Relaxed crystal structures

CuAu2AsO4 (P1), relaxed in HSE06:
{"group": "P1", "cell": {"a": 5.992, "b": 4.794, "c": 6.392, "alpha": 51.83, "beta": 65.99, "gamma": 68.08}, "sites": [["Au", "1a", 0, 0, 0], ["Au", "1a", 0.1238, 0.6437, 0.6624], ["Cu", "1a", 0.5328, 0.408, -0.0317], ["As", "1a", 0.6759, 0.3019, 0.4564], ["O", "1a", -0.0632, 0.4756, 0.2971], ["O", "1a", 0.4784, 0.4247, 0.6851], ["O", "1a", 0.4914, 0.3999, 0.2768], ["O", "1a", 0.7678, 0.8495, 0.6581]]}

Ag2CuAsO4 (P1), relaxed in HSE06:
{"group": "P1", "cell": {"a": 5.063, "b": 5.005, "c": 5.584, "alpha": 64.85, "beta": 64.05, "gamma": 87.16}, "sites": [["Ag", "1a", 0, 0, 0], ["Ag", "1a", 0.2579, 0.7919, 0.4894], ["Cu", "1a", 0.4238, 0.6087, 0.0184], ["As", "1a", 0.7093, 0.2483, 0.5129], ["O", "1a", 0.0237, 0.4984, 0.3366], ["O", "1a", 0.4294, 0.3608, 0.7352], ["O", "1a", 0.6272, 0.2147, 0.2635], ["O", "1a", 0.7735, 0.9121, 0.7251]]}

Ag2CuSbO4 (P1), relaxed in HSE06:
{"group": "P1", "cell": {"a": 5.235, "b": 5.049, "c": 5.733, "alpha": 65.96, "beta": 63.87, "gamma": 87.46}, "sites": [["Ag", "1a", 0, 0, 0], ["Ag", "1a", 0.2449, 0.7906, 0.4881], ["Cu", "1a", 0.4199, 0.6056, 0.0245], ["Sb", "1a", 0.6949, 0.2433, 0.5252], ["O", "1a", 0.032, 0.5215, 0.3269], ["O", "1a", 0.3938, 0.3745, 0.7624], ["O", "1a", 0.6067, 0.1924, 0.2603], ["O", "1a", 0.772, 0.8861, 0.7539]]}

CuAu2PO4 (P1), relaxed in HSE06:
{"group": "P1", "cell": {"a": 5.837, "b": 4.689, "c": 6.222, "alpha": 52.08, "beta": 66.49, "gamma": 68.07}, "sites": [["Au", "1a", 0, 0, 0], ["Au", "1a", 0.1193, 0.6626, 0.6494], ["Cu", "1a", 0.5307, 0.4256, -0.0407], ["P", "1a", 0.6702, 0.3134, 0.4561], ["O", "1a", -0.0909, 0.4794, 0.3133], ["O", "1a", 0.4834, 0.4307, 0.668], ["O", "1a", 0.5112, 0.4106, 0.2724], ["O", "1a", 0.7559, 0.8915, 0.6416]]}
